Relaxed structures: PdSiS3

In PdSiS3, every Pd atom was replaced by Ni, Cu or Pt. Each began in the structure of PdSiS3, and the atoms and the lattice relaxed within its symmetry.

NiSiS3 (C2/m), relaxed in rVV10:
{"group": "C2/m", "cell": {"a": 14.127, "b": 3.34, "c": 8.839, "beta": 106.31}, "sites": [["Ni", "4i", 0.1109, 0, 0.4683], ["S", "4i", 0.0741, 0.5, 0.2952], ["S", "4i", 0.128, 0, 0.9594], ["S", "4i", 0.1729, 0.5, 0.6345], ["Si", "4i", 0.085, 0.5, 0.7999]]}

CuSiS3 (C2/m), spin-polarized, relaxed in rVV10:
{"group": "C2/m", "cell": {"a": 12.926, "b": 3.409, "c": 9.348, "beta": 96.14}, "sites": [["Cu", "4i", 0.1152, 0, 0.4259], ["S", "4i", 0.0843, 0.5, 0.2551], ["S", "4i", 0.1364, 0, 0.9174], ["S", "4i", 0.1607, 0.5, 0.5924], ["Si", "4i", 0.0822, 0.5, 0.7851]]}

PtSiS3 (C2/m), relaxed in rVV10:
{"group": "C2/m", "cell": {"a": 14.265, "b": 3.484, "c": 9.101, "beta": 109.07}, "sites": [["Pt", "4i", 0.1152, 0, 0.4784], ["S", "4i", 0.0785, 0.5, 0.2933], ["S", "4i", 0.125, 0, 0.9611], ["S", "4i", 0.175, 0.5, 0.6598], ["Si", "4i", 0.0822, 0.5, 0.8079]]}

NiSiS3 (C2/m), held on the lattice of PdSiS3, relaxed in r2SCAN+rVV10:
{"group": "C2/m", "cell": {"a": 14.013, "b": 3.403, "c": 9.082, "beta": 106.83}, "sites": [["Ni", "4i", 0.1097, 0, 0.4696], ["S", "4i", 0.0764, 0.5, 0.3045], ["S", "4i", 0.1253, 0, 0.9389], ["S", "4i", 0.168, 0.5, 0.6282], ["Si", "4i", 0.0821, 0.5, 0.7886]]}

NiSiS3 (C2/m), held on the lattice of PdSiS3, relaxed in rVV10:
{"group": "C2/m", "cell": {"a": 14.159, "b": 3.453, "c": 9.071, "beta": 106.97}, "sites": [["Ni", "4i", 0.1108, 0, 0.4686], ["S", "4i", 0.0771, 0.5, 0.301], ["S", "4i", 0.1261, 0, 0.9448], ["S", "4i", 0.1686, 0.5, 0.63], ["Si", "4i", 0.0822, 0.5, 0.7924]]}
